Relaxed surfaces of Ca7Mg2N6 (C2/m)

Miller indices refer to the conventional cell with roughly a = 14.5 Å, b = 3.7 Å, c = 8.9 Å, beta = 100.5°. A slab's termination, or an adsorbate's site, needn't be the most stable one. Unless it was free, the lattice is the bulk crystal's, which may come from another functional.

A (20-1) slab (14 Ca, 4 Mg and 12 N atoms), relaxed in r2SCAN:
30
Lattice="3.7265 0 0 1.8633 10.4308 0 0 0 25.8519" pbc="T T F"
Ca 3.727 8.309 7.4
Mg 3.727 1.064 7.799
N 1.863 9.437 8.258
Ca 1.863 4.818 8.358
N 1.863 2.032 8.481
N 3.727 6.241 8.698
Ca 1.863 7.727 9.849
Ca 3.727 2.841 10.024
Ca 3.727 10.427 9.991
N 1.863 4.302 11.105
Ca 3.727 5.746 11.098
N 3.727 0.942 11.496
N 3.727 8.337 11.468
Mg 1.863 9.429 12.298
Ca 1.863 2.064 12.358
Ca 1.863 4.772 13.494
Mg 3.727 7.838 13.554
N 3.727 5.894 14.356
N 1.863 8.931 14.383
N 1.863 2.535 14.747
Ca 3.727 1.091 14.754
Ca 3.727 3.995 15.828
Ca 1.863 6.841 15.861
Ca 3.727 9.54 16.003
N 3.727 0.596 17.154
N 1.863 4.804 17.371
Ca 1.863 2.018 17.494
N 3.727 7.831 17.594
Mg 3.727 5.772 18.053
Ca 1.863 8.958 18.452

A (100) slab (28 Ca, 8 Mg and 24 N atoms), relaxed in r2SCAN:
60
Lattice="7.4531 0 0 0 9.1093 0 0 0 28.8066" pbc="T T F"
Ca 5.59 3.839 7.74
Ca 1.863 3.237 7.826
Ca 5.59 0.879 7.93
N 3.901 2.347 8.406
N 7.278 2.347 8.406
Ca 0.039 7.001 9.136
Ca 3.688 7.001 9.136
N 1.863 5.205 9.402
N 5.59 5.385 9.426
N 5.59 8.693 9.857
Mg 0.2 0.897 9.967
Mg 3.527 0.897 9.967
Ca 3.766 3.959 10.25
Ca 7.413 3.959 10.25
N 1.863 8.555 10.153
Ca 1.863 6.4 11.548
Ca 5.59 6.48 11.58
Mg 5.59 0.542 11.884
N 0.014 1.832 11.885
N 3.713 1.832 11.885
Mg 1.863 0.452 12.065
N 3.747 5.287 12.465
N 7.432 5.287 12.465
Ca 1.863 3.358 12.596
Ca 5.59 3.394 12.671
N 5.59 8.606 13.766
N 1.863 8.616 13.894
Ca 0.011 7.223 13.973
Ca 3.716 7.223 13.973
Ca 3.743 1.281 14.403
Ca 7.436 1.281 14.403
Ca 0.011 4.448 14.834
Ca 3.716 4.448 14.834
N 1.863 3.055 14.913
N 5.59 3.065 15.041
Ca 5.59 8.277 16.135
Ca 1.863 8.313 16.211
N 3.747 6.384 16.341
N 7.432 6.384 16.341
Mg 1.863 2.11 16.741
N 0.014 0.73 16.922
N 3.713 0.73 16.922
Mg 5.59 2.02 16.922
Ca 5.59 5.191 17.227
Ca 1.863 5.271 17.258
Ca 3.766 7.712 18.557
Ca 7.413 7.712 18.557
N 1.863 3.116 18.653
Mg 0.2 1.664 18.84
Mg 3.527 1.664 18.84
N 5.59 2.978 18.95
N 5.59 6.286 19.381
N 1.863 6.466 19.404
Ca 0.039 4.67 19.671
Ca 3.688 4.67 19.671
N 3.901 0.214 20.401
N 7.278 0.214 20.401
Ca 5.59 1.683 20.877
Ca 1.863 8.434 20.981
Ca 5.59 7.832 21.066

A (401) slab (28 Ca, 8 Mg and 24 N atoms), relaxed in r2SCAN:
60
Lattice="3.7265 0 0 -1.8633 20.6819 0 0 0 26.8051" pbc="T T F"
Ca 0 4.284 7.691
Ca 1.863 11.803 7.981
Ca 0 15.458 8.015
Mg 0 18.493 8.217
N 1.863 17.446 8.487
N 1.863 3.376 8.638
Ca 1.863 8.739 8.919
N 0 10.743 8.877
N 1.863 14.043 8.855
N 0 6.879 9.046
Ca 0 1.239 9.135
N 0 20.2 9.402
Ca 1.863 5.666 9.65
Mg 1.863 19.123 10.003
Ca 0 13.141 10.155
Ca 1.863 15.954 10.5
Mg 0 10.242 10.935
Ca 1.863 3.087 11.072
Ca 0 7.343 11.315
N 1.863 8.984 11.454
N 0 1.818 11.696
N 0 15.178 11.718
Ca 1.863 0.044 11.847
N 1.863 5.476 12.038
N 1.863 18.777 12.006
N 0 11.767 12.389
Ca 0 17.538 12.543
Ca 1.863 13.46 12.566
Mg 1.863 10.527 12.978
Ca 0 4.691 13.15
Ca 1.863 7.402 13.655
Mg 0 1.567 13.827
Ca 1.863 19.315 14.239
Ca 0 15.238 14.262
N 1.863 0.327 14.416
N 0 6.618 14.767
N 1.863 13.999 14.799
Ca 0 12.049 14.958
N 1.863 10.275 15.109
N 0 17.597 15.087
N 0 3.11 15.351
Ca 1.863 4.75 15.491
Ca 0 9.007 15.733
Mg 1.863 1.852 15.87
Ca 1.863 16.821 16.305
Ca 0 19.635 16.65
Mg 1.863 13.652 16.802
Ca 0 6.427 17.155
N 0 12.575 17.403
Ca 1.863 10.855 17.67
N 1.863 5.215 17.759
N 1.863 1.35 17.928
Ca 0 3.354 17.886
N 1.863 18.732 17.951
N 0 8.717 18.167
N 1.863 15.33 18.318
Mg 0 14.283 18.588
Ca 0 0.291 18.824
Ca 0 17.317 18.79
Ca 1.863 7.809 19.114

A (11-3) slab (35 Ca, 10 Mg and 30 N atoms), relaxed in r2SCAN:
75
Lattice="7.2547 0 0 2.7751 13.7075 0 0 0 25.8212" pbc="T T F"
Ca 6.44 11.678 7.588
Ca 6.824 7.114 7.761
Ca 4.122 8.472 7.757
N 6.259 9.462 7.791
Ca 3.12 13.308 7.998
Mg 1.408 3.206 8.079
N 8.071 5.178 8.195
N 4.678 6.337 8.211
Ca 5.778 4.262 8.288
N 7.177 1.799 8.536
Ca 4.895 1.152 8.69
Mg 2.865 5.367 8.655
N 3.396 3.035 8.77
Ca 8.402 9.527 8.828
N 8.525 11.99 8.759
N 5.064 12.567 9.35
N 3.375 9.064 10.02
Ca 2.296 1.157 10.07
Ca 5.672 9.756 10.106
Mg 7.789 5.726 10.221
Ca 3.092 11.392 10.295
N 7.236 7.913 10.372
Ca 4.872 6.797 10.526
Ca 7.207 12.394 10.682
Ca 6.736 2.343 10.762
N 6.152 4.571 10.904
Ca 3.939 3.741 10.985
N 2.538 5.759 11.054
Mg 1.955 7.873 11.086
N 4.66 0.969 11.156
N 1.304 1.574 12.189
Mg 6.854 8.412 12.499
N 6.192 10.679 12.451
Ca 4.782 12.719 12.547
Ca 1.455 3.914 12.635
N 2.665 11.715 12.611
Ca 6.456 0.23 12.716
Ca 3.905 9.543 12.911
Ca 5.833 5.148 13.105
Ca 3.58 1.464 13.186
N 5.144 7.371 13.21
Ca 3.028 6.367 13.274
Mg 8.21 10.674 13.323
N 8.872 8.406 13.37
N 3.73 3.804 13.632
N 7.63 4.409 14.665
Mg 5.854 11.213 14.735
Ca 1.095 1.637 14.837
N 5.272 13.327 14.767
N 6.137 0.807 14.917
Ca 5.553 3.036 15.059
Ca 7.857 6.691 15.139
Ca 2.937 12.289 15.295
N 7.828 11.173 15.449
Ca 4.718 7.694 15.527
Mg 7.276 13.36 15.601
Ca 2.137 9.329 15.715
Ca 2.739 4.221 15.751
N 4.435 10.022 15.801
N 2.745 6.519 16.471
Ca 6.662 9.559 16.993
N 1.639 2.343 17.052
Ca 7.394 4.226 17.131
N 6.539 7.096 17.062
Mg 2.169 0.011 17.167
N 5.112 3.579 17.285
Ca 6.511 1.116 17.533
N 4.219 0.2 17.626
N 3.131 12.749 17.61
Mg 3.626 2.172 17.742
Ca 4.689 5.777 17.823
N 8.805 9.623 18.031
Ca 3.688 10.614 18.064
Ca 8.24 11.972 18.06
Ca 8.624 7.408 18.234
